Relaxed structures from a DFT study of H on N's site at the threading mixed (a+c) dislocation in GaN (P63mc)

They can include metastable forms and reference structures, such as a clean host or a free molecule. Learned potentials proposed many of the starting structures, and made any amorphous part.

The defect in the dipole's cell (Ga336HN335, charge +1, net moment 1 μB), relaxed in r2SCAN:
672
Lattice="19.2073 -19.3712 2.4399 18.9034 19.3712 -3.2153 0 0 10.3674" pbc="T T T"
N 16.956 11.996 -1.869
N 21.714 9.216 -1.767
N 20.171 11.986 -1.757
N 23.339 11.995 -1.788
N 15.474 14.847 -1.819
N 18.726 14.771 -1.664
Ga 13.681 10.158 -1.553
N 21.921 14.763 -1.638
Ga 28.038 7.473 -1.461
N 17.447 17.575 -1.455
Ga 26.452 10.169 -1.355
N 20.625 17.537 -1.439
Ga 16.896 10.117 -1.276
Ga 15.341 12.945 -1.324
Ga 24.914 7.43 -1.177
Ga 23.302 10.161 -1.169
Ga 24.94 12.917 -1.18
Ga 26.592 4.723 -1.077
Ga 18.55 7.351 -1.136
Ga 21.76 7.391 -1.074
Ga 20.118 10.134 -1.145
Ga 18.576 12.899 -1.131
Ga 21.777 12.908 -1.088
Ga 17.157 15.701 -1.009
Ga 20.336 4.615 -0.903
Ga 23.504 4.651 -0.919
Ga 20.361 15.673 -0.943
Ga 28.579 2.103 -0.78
Ga 35.319 0.988 -0.661
Ga 25.449 1.916 -0.674
Ga 19.083 18.454 -0.725
Ga 32.183 1.278 -0.644
Ga 19.141 1.824 -0.617
Ga 22.298 1.868 -0.621
Ga 30.296 -0.5 -0.489
N 32.531 4.771 -0.447
Ga 21.059 -0.925 -0.291
Ga 24.216 -0.889 -0.316
Ga 27.348 -0.804 -0.334
N 7.077 4.641 -0.286
Ga 34.154 3.807 -0.176
Ga 12.848 0.539 -0.126
N 10.351 4.575 -0.116
N 8.862 7.397 -0.068
Ga 26.214 -3.634 0.021
Ga 9.879 0.841 0.028
Ga 3.56 0.919 0.041
Ga 6.727 0.911 0.033
N 31.324 -4.394 0.13
N 10.526 10.209 0.096
Ga 29.494 -3.572 0.243
N 12.12 7.325 0.217
Ga 16.795 -3.795 0.317
Ga 5.442 3.695 0.255
Ga 8.652 3.663 0.326
N 13.713 4.41 0.4
N 29.534 4.829 0.403
Ga 7.211 6.468 0.448
N 13.724 10.179 0.419
N 27.991 7.475 0.481
Ga 11.925 3.574 0.555
Ga 10.428 6.411 0.636
N 15.331 7.283 0.591
N 26.41 10.185 0.59
N 15.375 12.97 0.644
Ga 31.278 -6.304 0.729
N 12.203 -4.765 0.728
Ga 31.195 4.096 0.738
N 16.919 10.124 0.69
Ga 15.401 -6.579 0.833
N 18.569 7.332 0.827
N 24.899 7.419 0.769
N 20.118 10.136 0.813
N 23.283 10.168 0.781
N 18.574 12.919 0.83
N 24.896 12.947 0.769
N 10.642 -7.428 0.892
N 17.134 4.505 0.933
N 26.599 4.691 0.864
N 21.765 7.376 0.881
Ga 12.083 9.202 0.864
N 21.751 12.929 0.866
N 33.476 -1.654 0.998
N 23.527 4.625 1.033
Ga 13.674 6.286 1.015
Ga 29.614 6.637 0.979
N 17.133 15.731 0.952
N 20.323 15.705 1.014
Ga 13.848 -9.256 1.075
N 20.367 4.583 1.057
Ga 28.021 9.286 1.09
Ga 13.7 12.048 1.07
N 7.552 -7.386 1.243
Ga 13.846 -4.055 1.187
Ga 33.122 -3.542 1.241
N 28.633 2.031 1.165
Ga 15.281 9.17 1.188
N 19.035 18.493 1.229
Ga 12.277 -6.576 1.338
N 9.224 -4.663 1.269
N 35.338 1.035 1.298
N 32.218 1.345 1.287
N 19.171 1.781 1.342
N 22.334 1.836 1.336
N 25.492 1.879 1.282
Ga 16.938 11.979 1.347
N 30.293 -0.536 1.423
N 16.014 1.634 1.356
Ga 16.956 6.399 1.408
Ga 26.505 6.541 1.355
Ga 18.514 9.199 1.407
Ga 24.882 9.254 1.359
Ga 23.342 11.994 1.446
Ga 15.46 14.795 1.387
Ga 10.691 -9.224 1.516
N 6.158 -4.607 1.496
Ga 28.199 3.859 1.496
Ga 23.375 6.484 1.539
Ga 21.72 9.228 1.464
Ga 20.16 11.978 1.47
N 11.2 -1.983 1.563
N 24.247 -0.923 1.638
N 27.374 -0.851 1.615
Ga 15.617 3.505 1.596
Ga 20.194 6.452 1.557
Ga 18.706 14.746 1.558
Ga 21.903 14.748 1.591
N 8.055 -1.848 1.681
N 14.764 -1.366 1.705
N 17.907 -1.058 1.725
N 21.087 -0.964 1.666
Ga 35.146 -0.846 1.728
Ga 25.134 3.739 1.71
Ga 9.163 -6.498 1.786
N 4.891 -1.832 1.754
N 12.833 0.57 1.803
Ga 18.815 3.653 1.752
Ga 21.998 3.7 1.782
N 34.148 3.88 1.759
Ga 17.427 17.537 1.77
Ga 20.599 17.514 1.787
Ga 10.829 -3.82 1.85
N 23.038 -3.71 1.945
Ga 32.114 -0.565 1.867
N 19.879 -3.748 2.021
N 26.245 -3.672 1.982
N 3.586 0.943 1.997
N 6.752 0.94 1.988
N 9.894 0.883 1.98
Ga 27.142 1.034 1.993
Ga 30.327 1.467 1.996
N 23.067 -14.724 2.114
Ga 7.765 -3.706 2.134
Ga 17.672 0.828 2.108
Ga 20.806 0.911 2.085
Ga 23.964 0.95 2.056
Ga 33.841 2.034 2.088
N 19.898 -14.718 2.177
N 24.83 -11.967 2.245
N 21.629 -6.484 2.186
N 24.822 -6.458 2.168
N 29.508 -3.56 2.183
N 5.469 3.719 2.213
N 21.633 -11.977 2.26
N 23.274 -9.223 2.255
N 26.49 -9.197 2.315
N 28.061 -6.4 2.319
N 16.774 -3.88 2.255
Ga 4.63 -3.691 2.251
Ga 29.034 -1.675 2.341
Ga 14.654 0.576 2.251
N 8.684 3.699 2.289
N 16.784 -14.644 2.364
N 18.479 -11.96 2.419
N 20.099 -9.241 2.353
N 18.478 -6.534 2.371
Ga 19.557 -1.883 2.441
Ga 22.717 -1.84 2.386
Ga 25.876 -1.793 2.379
Ga 12.877 -1.399 2.406
Ga 9.703 -1.002 2.384
Ga 6.518 -0.93 2.447
N 7.234 6.489 2.408
Ga 19.595 -18.447 2.507
Ga 16.393 -2.034 2.534
Ga 3.345 -0.923 2.481
N 11.959 3.596 2.513
N 16.941 -9.251 2.615
N 31.116 3.729 2.553
N 10.465 6.431 2.603
Ga 21.474 -15.683 2.712
N 15.336 -11.93 2.744
N 31.344 -6.294 2.705
Ga 21.495 -4.621 2.689
Ga 24.669 -4.585 2.664
Ga 11.562 1.7 2.713
Ga 2.039 1.848 2.721
Ga 8.382 1.818 2.721
Ga 5.208 1.85 2.704
Ga 18.336 -15.67 2.82
Ga 23.225 -12.907 2.844
Ga 23.24 -7.37 2.84
N 15.342 -6.556 2.772
Ga 27.923 -4.502 2.789
N 12.119 9.198 2.837
Ga 20.066 -12.914 2.929
Ga 21.7 -10.15 2.931
Ga 24.877 -10.126 2.906
Ga 20.092 -7.405 2.948
Ga 26.443 -7.329 2.896
Ga 18.391 -4.68 2.858
Ga 7.099 4.614 2.936
Ga 32.712 4.704 2.857
N 29.576 6.503 2.914
Ga 28.085 -10.115 3.032
N 13.788 -9.235 3.015
N 13.728 -3.777 3.005
N 13.738 6.298 2.994
N 27.981 9.229 3.031
N 13.72 12.064 3.044
Ga 18.558 -10.154 3.112
Ga 29.678 -7.277 3.136
Ga 10.359 4.531 3.097
Ga 8.852 7.378 3.149
Ga 16.945 -12.872 3.165
N 12.195 -11.89 3.227
Ga 16.972 -7.433 3.234
N 33.115 -3.524 3.198
N 15.311 9.171 3.16
N 12.215 -6.524 3.278
Ga 15.319 -4.717 3.33
N 26.464 6.49 3.296
N 24.858 9.231 3.305
Ga 10.491 10.19 3.308
N 16.959 11.993 3.314
Ga 15.417 -10.134 3.446
Ga 31.37 -4.437 3.359
N 28.157 3.778 3.435
N 16.984 6.38 3.374
Ga 12.081 7.295 3.427
N 18.53 9.195 3.368
N 21.716 9.216 3.417
N 20.171 11.987 3.427
N 23.34 11.995 3.396
N 15.486 14.834 3.358
N 10.638 -9.203 3.457
N 15.544 3.521 3.53
N 20.188 6.428 3.515
N 23.35 6.45 3.489
N 18.724 14.774 3.521
N 21.92 14.764 3.546
Ga 13.83 -12.798 3.574
Ga 13.758 4.418 3.639
Ga 29.806 4.704 3.634
Ga 13.681 10.157 3.63
Ga 13.842 -7.438 3.673
N 9.105 -6.461 3.73
N 35.1 -0.814 3.68
N 18.775 3.623 3.71
N 21.959 3.659 3.737
N 25.093 3.688 3.657
Ga 28.067 7.437 3.724
N 20.618 17.54 3.745
N 17.431 17.582 3.731
N 10.735 -3.737 3.786
N 32.099 -0.522 3.813
Ga 15.299 7.287 3.802
Ga 26.461 10.158 3.83
Ga 12.272 -10.096 3.884
N 30.231 1.325 3.918
Ga 16.898 10.114 3.908
Ga 15.345 12.935 3.861
Ga 12.351 -4.723 3.973
N 20.754 0.863 4.038
N 23.904 0.898 4.011
N 27.074 0.978 3.951
N 33.826 2.11 4.041
Ga 18.553 7.35 4.048
Ga 24.924 7.427 4.008
Ga 20.119 10.134 4.039
Ga 23.306 10.16 4.015
Ga 24.943 12.914 4.004
Ga 10.71 -7.409 4.137
N 7.699 -3.659 4.08
N 17.624 0.79 4.057
Ga 17.088 4.556 4.146
Ga 26.638 4.726 4.102
Ga 21.764 7.39 4.11
Ga 18.577 12.9 4.053
Ga 21.778 12.908 4.096
N 4.578 -3.653 4.203
Ga 33.459 -1.722 4.186
N 14.617 0.55 4.184
Ga 17.156 15.703 4.176
Ga 20.361 15.674 4.241
N 22.669 -1.89 4.341
N 25.836 -1.847 4.335
N 28.974 -1.762 4.305
N 12.824 -1.325 4.342
N 9.644 -0.951 4.343
Ga 20.342 4.615 4.281
Ga 23.52 4.652 4.264
N 19.508 -1.936 4.396
N 3.291 -0.883 4.435
N 6.459 -0.884 4.402
Ga 28.569 2.09 4.406
N 19.617 -18.418 4.464
Ga 7.578 -7.382 4.487
Ga 9.254 -4.687 4.513
N 16.391 -2.111 4.485
Ga 35.306 0.982 4.523
Ga 32.128 1.367 4.483
Ga 25.45 1.916 4.504
Ga 19.076 18.456 4.46
N 21.447 -4.66 4.641
N 24.645 -4.618 4.624
Ga 30.326 -0.521 4.62
Ga 15.988 1.711 4.578
Ga 19.141 1.824 4.567
Ga 22.299 1.868 4.562
N 21.494 -15.661 4.665
Ga 6.152 -4.621 4.732
N 11.498 1.783 4.671
N 1.985 1.887 4.676
N 5.161 1.89 4.659
N 8.341 1.866 4.678
N 18.348 -15.642 4.767
N 23.235 -12.89 4.798
N 23.223 -7.384 4.794
N 18.316 -4.736 4.803
N 27.92 -4.551 4.758
Ga 11.148 -2.069 4.797
Ga 27.357 -0.805 4.84
N 32.628 4.818 4.767
N 20.06 -12.898 4.878
N 21.687 -10.147 4.882
N 24.884 -10.121 4.863
N 20.049 -7.424 4.894
N 26.45 -7.343 4.86
Ga 8.024 -1.882 4.908
Ga 14.735 -1.283 4.942
Ga 17.885 -0.995 4.947
Ga 21.06 -0.925 4.893
Ga 24.218 -0.887 4.866
N 7.079 4.642 4.897
N 28.112 -10.112 4.998
Ga 4.864 -1.854 4.983
Ga 34.217 3.82 5.02
N 16.918 -12.849 5.102
N 18.523 -10.154 5.055
N 29.718 -7.288 5.11
Ga 12.849 0.539 5.058
N 10.352 4.576 5.068
N 8.863 7.397 5.116
Ga 18.085 -17.501 5.224
N 16.904 -7.463 5.176
Ga 23.011 -3.677 5.172
Ga 26.212 -3.634 5.204
Ga 9.879 0.841 5.212
Ga 3.56 0.919 5.225
Ga 6.727 0.912 5.218
Ga 23.108 -14.75 5.343
N 15.202 -4.809 5.267
N 31.322 -4.395 5.308
Ga 19.864 -3.708 5.253
N 10.526 10.209 5.28
Ga 19.96 -14.751 5.41
N 15.363 -10.149 5.385
Ga 21.627 -6.459 5.418
Ga 24.802 -6.432 5.394
Ga 29.48 -3.562 5.411
Ga 5.444 3.695 5.439
N 12.12 7.325 5.401
N 13.773 -12.834 5.51
Ga 21.666 -11.987 5.494
Ga 24.841 -11.977 5.471
Ga 23.279 -9.214 5.485
Ga 26.476 -9.194 5.537
Ga 28.022 -6.384 5.538
Ga 16.794 -3.796 5.501
Ga 8.653 3.663 5.51
Ga 16.868 -14.696 5.588
Ga 20.126 -9.232 5.59
N 13.767 -7.476 5.613
Ga 18.499 -6.504 5.611
N 13.713 4.41 5.584
N 29.772 4.652 5.635
Ga 7.212 6.469 5.632
N 13.726 10.178 5.603
Ga 18.535 -11.977 5.66
Ga 11.925 3.574 5.738
N 28.038 7.419 5.661
N 12.208 -10.139 5.823
Ga 10.429 6.411 5.82
N 15.333 7.282 5.775
N 26.428 10.163 5.774
N 15.376 12.97 5.829
Ga 16.991 -9.258 5.857
Ga 31.275 -6.305 5.908
N 12.202 -4.77 5.911
N 16.921 10.123 5.874
Ga 15.41 -11.961 5.981
Ga 15.4 -6.582 6.017
Ga 31.459 3.854 5.983
N 26.652 4.677 6.043
N 18.572 7.331 6.011
N 24.919 7.408 5.954
Ga 12.084 9.202 6.048
N 20.121 10.135 5.996
N 23.29 10.162 5.965
N 18.575 12.919 6.013
N 21.754 12.927 6.05
N 24.902 12.938 5.952
N 10.644 -7.439 6.076
N 17.137 4.505 6.116
Ga 29.672 6.529 6.108
N 21.773 7.374 6.065
N 17.133 15.731 6.137
N 33.468 -1.676 6.16
N 20.374 4.583 6.241
N 23.545 4.622 6.216
Ga 13.675 6.286 6.199
N 20.324 15.705 6.198
Ga 13.849 -9.263 6.26
Ga 28.042 9.246 6.262
Ga 13.703 12.044 6.255
N 7.554 -7.393 6.429
Ga 13.845 -4.06 6.37
Ga 33.116 -3.597 6.387
N 28.611 1.974 6.361
N 31.958 1.951 6.36
Ga 15.282 9.17 6.372
N 19.038 18.495 6.413
Ga 12.295 -11.928 6.47
Ga 12.277 -6.581 6.522
N 9.224 -4.667 6.453
N 35.263 1.04 6.49
N 16.014 1.634 6.539
N 19.171 1.781 6.526
N 22.333 1.836 6.519
N 25.484 1.875 6.463
Ga 26.53 6.525 6.536
Ga 24.891 9.246 6.541
Ga 16.94 11.979 6.532
N 30.338 -0.56 6.571
Ga 28.257 3.822 6.647
Ga 16.958 6.399 6.591
Ga 18.516 9.199 6.59
Ga 21.724 9.226 6.647
Ga 23.345 11.991 6.629
Ga 15.458 14.797 6.576
Ga 10.699 -9.238 6.7
N 6.158 -4.609 6.68
N 11.2 -1.984 6.747
Ga 20.198 6.452 6.741
Ga 23.385 6.481 6.72
Ga 20.162 11.977 6.653
Ga 18.707 14.745 6.742
N 21.088 -0.963 6.85
N 24.25 -0.922 6.822
N 27.377 -0.85 6.794
Ga 15.619 3.505 6.78
Ga 21.905 14.746 6.775
N 4.889 -1.832 6.938
N 8.054 -1.85 6.865
N 14.764 -1.365 6.889
N 17.908 -1.057 6.909
Ga 35.127 -0.846 6.916
Ga 18.819 3.653 6.935
Ga 25.159 3.738 6.887
Ga 9.166 -6.504 6.97
Ga 10.829 -3.822 7.034
N 12.832 0.569 6.987
Ga 22.008 3.702 6.964
N 34.186 3.901 6.969
Ga 17.434 17.536 6.955
Ga 20.601 17.514 6.972
N 23.039 -3.709 7.128
Ga 32.045 -0.915 7.135
Ga 30.257 1.311 7.142
N 18.026 -17.457 7.181
N 19.88 -3.747 7.204
N 26.245 -3.673 7.166
N 3.577 0.943 7.181
N 6.749 0.939 7.172
N 9.893 0.882 7.164
Ga 23.957 0.952 7.241
Ga 27.111 1.03 7.189
N 23.072 -14.723 7.297
Ga 7.766 -3.708 7.318
N 29.498 -3.542 7.349
Ga 17.672 0.829 7.292
Ga 20.805 0.912 7.269
Ga 33.778 2.077 7.26
N 19.912 -14.716 7.359
N 21.636 -11.976 7.444
N 24.831 -11.967 7.429
N 23.275 -9.222 7.439
N 21.63 -6.483 7.37
N 24.822 -6.457 7.351
N 16.773 -3.88 7.438
Ga 4.63 -3.692 7.435
Ga 14.653 0.577 7.435
N 5.468 3.719 7.397
N 16.821 -14.636 7.529
N 20.101 -9.239 7.537
N 26.492 -9.195 7.499
N 28.063 -6.396 7.503
Ga 29.003 -1.682 7.534
N 8.684 3.699 7.473
N 18.488 -11.955 7.603
N 18.479 -6.532 7.554
Ga 19.558 -1.882 7.625
Ga 22.717 -1.84 7.57
Ga 25.874 -1.796 7.562
Ga 12.878 -1.4 7.59
Ga 9.703 -1.003 7.567
Ga 6.517 -0.931 7.63
N 7.234 6.489 7.592
Ga 19.594 -18.45 7.693
Ga 16.393 -2.033 7.717
Ga 3.342 -0.923 7.665
N 11.959 3.596 7.697
N 16.945 -9.245 7.798
Ga 24.669 -4.585 7.848
N 10.465 6.431 7.786
Ga 21.482 -15.683 7.895
N 15.347 -11.916 7.922
N 31.347 -6.296 7.887
Ga 21.495 -4.62 7.872
Ga 11.561 1.699 7.896
Ga 2.028 1.849 7.904
Ga 8.381 1.817 7.904
Ga 5.204 1.85 7.887
Ga 18.354 -15.67 7.998
Ga 23.227 -12.906 8.028
Ga 23.241 -7.37 8.024
N 15.341 -6.556 7.956
Ga 18.392 -4.678 8.041
Ga 27.926 -4.498 7.971
Ga 32.634 4.77 7.966
N 12.12 9.198 8.02
Ga 20.07 -12.913 8.113
Ga 21.702 -10.149 8.114
Ga 24.878 -10.125 8.089
Ga 20.093 -7.403 8.131
Ga 26.444 -7.327 8.079
Ga 7.099 4.613 8.119
N 29.542 6.554 8.053
Ga 28.086 -10.115 8.216
N 13.788 -9.236 8.2
N 13.726 -3.778 8.188
H 30.794 4.021 8.196
N 13.737 6.298 8.177
N 27.972 9.248 8.206
N 13.72 12.065 8.228
Ga 16.951 -12.865 8.341
Ga 18.56 -10.151 8.294
Ga 29.678 -7.277 8.321
Ga 10.359 4.53 8.28
Ga 8.852 7.378 8.333
N 15.31 9.171 8.344
N 12.215 -11.899 8.407
Ga 16.973 -7.43 8.417
N 33.116 -3.524 8.357
N 12.213 -6.526 8.462
Ga 15.318 -4.716 8.513
N 26.457 6.489 8.482
N 24.856 9.233 8.488
Ga 10.491 10.19 8.492
Ga 15.422 -10.129 8.626
N 10.643 -9.211 8.639
Ga 31.397 -4.455 8.562
N 28.079 3.745 8.581
N 16.982 6.38 8.557
Ga 12.081 7.296 8.611
N 18.528 9.196 8.552
N 15.543 3.521 8.714
N 20.185 6.429 8.698
N 23.343 6.45 8.671
Ga 13.848 -12.8 8.764
N 25.065 3.68 8.835
Ga 13.757 4.417 8.823
Ga 13.841 -7.44 8.857
N 9.106 -6.466 8.912
N 35.104 -0.811 8.864
N 18.772 3.623 8.893
N 21.949 3.657 8.918
Ga 29.577 4.844 8.875
N 10.734 -3.739 8.969
N 32.082 -0.584 8.983
Ga 15.298 7.287 8.986
Ga 12.272 -10.109 9.066
N 27.082 0.978 9.145
N 30.287 1.379 9.089
Ga 12.35 -4.725 9.157
N 17.624 0.79 9.241
N 20.754 0.862 9.222
N 23.906 0.897 9.196
N 33.806 2.095 9.204
Ga 10.71 -7.417 9.319
N 7.7 -3.661 9.263
Ga 17.086 4.556 9.329
N 4.58 -3.656 9.387
Ga 33.493 -1.727 9.423
N 14.617 0.55 9.368
N 22.668 -1.891 9.524
N 25.833 -1.848 9.517
N 28.969 -1.741 9.479
N 12.824 -1.326 9.526
N 9.644 -0.952 9.527
N 19.508 -1.936 9.579
N 3.293 -0.884 9.619
N 6.459 -0.885 9.586
N 19.592 -18.415 9.651
Ga 7.584 -7.396 9.667
Ga 9.254 -4.691 9.696
N 16.391 -2.11 9.668
N 21.494 -15.661 9.849
N 21.447 -4.66 9.824
N 24.647 -4.618 9.808
Ga 15.988 1.711 9.762
N 5.161 1.89 9.842
N 18.346 -15.637 9.949
Ga 6.155 -4.626 9.915
N 27.927 -4.544 9.942
N 11.498 1.783 9.854
N 1.985 1.888 9.858
N 8.34 1.865 9.861
N 23.235 -12.89 9.982
N 24.884 -10.121 10.047
N 23.223 -7.384 9.978
N 26.452 -7.341 10.043
N 18.317 -4.734 9.986
Ga 11.148 -2.07 9.98
N 20.059 -12.898 10.062
N 21.687 -10.147 10.065
N 20.05 -7.423 10.078
Ga 8.024 -1.883 10.091
Ga 14.735 -1.282 10.126
Ga 17.885 -0.995 10.131
N 18.524 -10.149 10.239
N 28.112 -10.112 10.182
Ga 4.865 -1.855 10.166
N 16.918 -12.838 10.285
N 29.72 -7.287 10.295
Ga 18.055 -17.492 10.404
N 16.905 -7.458 10.359
Ga 19.865 -3.707 10.437
Ga 23.012 -3.677 10.356
Ga 23.107 -14.751 10.527
N 15.202 -4.805 10.451
Ga 19.96 -14.751 10.595
N 15.365 -10.138 10.568
Ga 21.628 -6.458 10.602
Ga 24.803 -6.432 10.578
N 13.761 -12.773 10.716
Ga 21.666 -11.987 10.677
Ga 24.841 -11.977 10.655
Ga 23.28 -9.213 10.669
Ga 26.476 -9.193 10.721
Ga 28.024 -6.383 10.722
Ga 16.885 -14.677 10.794
Ga 18.538 -11.972 10.842
Ga 20.127 -9.23 10.774
N 13.767 -7.47 10.797
Ga 18.501 -6.502 10.795
N 12.2 -10.117 11.007
Ga 16.994 -9.252 11.04
Ga 15.419 -11.944 11.172
Ga 12.264 -11.897 11.655
N 18.026 -17.453 12.356
